Relaxed surfaces of Te3BiAs (R3m)

Miller indices refer to the conventional cell with roughly a = 4.2 Å, c = 30.0 Å. A slab's termination, or an adsorbate's site, needn't be the most stable one. Unless it was free, the lattice is the bulk crystal's, which may come from another functional.

A (0001) slab (2 As, 2 Bi and 6 Te atoms), relaxed in r2SCAN+rVV10 with the first 4 atoms held:
10
Lattice="4.2141 0 0 -2.107 3.6495 0 0 0 31.9416" pbc="T T F"
Bi 0 0 12.637
Te 2.107 1.216 14.454
Te 0 2.433 17.488
As 0 0 18.982
Te 0 0 7.24
As 2.107 1.216 8.728
Te 0 2.433 10.52
Te 2.107 1.216 20.764
Bi 0 2.433 22.892
Te 0 0 24.7

A (11-20) slab (6 As, 6 Bi and 18 Te atoms), relaxed in r2SCAN+rVV10 with the first 10 atoms held:
30
Lattice="7.299 0 0 2.433 10.2579 0 0 0 24.9952" pbc="T T F"
Te 7.299 0.053 11.444
Bi 4.866 2.181 11.444
Te 2.433 3.998 11.444
Te 7.299 7.032 11.444
As 4.866 8.526 11.444
Te 3.649 0.053 13.551
Bi 1.216 2.181 13.551
Te 6.082 3.998 13.551
Te 3.649 7.032 13.551
As 8.515 8.526 13.551
Te 2.347 3.67 6.906
Bi 4.754 2.005 7.09
Te 2.604 10.24 7.106
Te 7.599 6.876 7.402
As 5.419 8.303 7.494
As 8.95 8.626 8.99
Te 3.856 0.01 9.109
Bi 1.206 2.085 9.094
Te 6 3.776 9.066
Te 3.891 6.991 9.293
Te 7.541 6.991 15.703
Te 0.206 0.01 15.886
Bi 4.856 2.085 15.901
Te 2.35 3.776 15.93
As 5.301 8.626 16.005
As 9.069 8.303 17.501
Te 3.95 6.876 17.593
Bi 1.105 2.005 17.905
Te 6.254 10.24 17.89
Te 5.997 3.67 18.089

A (0 1 -1 11) slab (6 As, 6 Bi and 18 Te atoms), relaxed in r2SCAN+rVV10 with the first 12 atoms held:
30
Lattice="4.2141 0 0 2.107 16.8609 0 0 0 28.3341" pbc="T T F"
Te 2.107 15.346 11.671
As 2.107 0.36 12.116
Te 2.107 9.638 12.223
Te 4.214 2.411 12.793
Bi 2.107 4.671 13.741
Te 4.214 12.45 13.891
As 2.107 14.324 14.336
Te 4.214 6.742 14.443
Te 4.214 16.376 15.013
Bi 4.214 1.775 15.962
Te 2.107 9.554 16.111
Te 2.107 3.846 16.663
Te 4.214 4.114 7.306
As 2.106 6.084 8.008
Te 4.214 8.096 8.318
Te 2.107 1.204 9.415
Bi 2.107 10.689 9.434
As 4.214 3.066 9.751
Te 4.215 12.674 9.799
Te 2.107 5.218 10.509
Bi 4.214 7.582 11.434
As 4.215 11.325 16.844
Te 2.107 13.467 17.407
Te 4.214 6.58 18.104
Bi 4.214 15.834 18.292
As 2.108 8.288 18.471
Te 4.214 1.037 18.92
Te 4.215 10.476 19.467
Bi 2.108 12.701 20.231
Te 4.215 14.805 21.077

A (01-18) slab (6 As, 6 Bi and 18 Te atoms), relaxed in r2SCAN+rVV10 with the first 10 atoms held:
30
Lattice="4.2141 0 0 0 14.1399 0 0 0 29.1395" pbc="T T F"
Te 0 0.078 12.525
As 2.107 1.999 12.671
Te 0 4.131 13.017
Bi 2.107 6.512 13.599
Te 0 8.667 13.967
Te 2.107 11.706 15.173
As 0 13.627 15.318
Te 2.107 1.619 15.665
Bi 0 4 16.247
Te 2.107 6.156 16.614
Te 0 4.885 7.335
As 2.107 6.901 7.705
Te 0 8.997 7.686
Bi 2.107 11.728 8.256
Te 0 13.76 8.354
Te 2.107 2.374 9.854
As 0 4.259 9.942
Te 2.107 6.509 10.31
Bi 0 9.001 10.783
Te 2.107 11.16 11.154
Te 0 9.15 17.772
As 2.107 11.003 18.257
Te 0 13.214 18.478
Bi 2.107 1.543 18.967
Te 0 3.687 19.287
Te 2.107 6.537 20.252
As 0 8.285 20.306
Te 2.107 10.58 20.975
Bi 0 12.908 21.383
Te 2.107 0.975 21.884
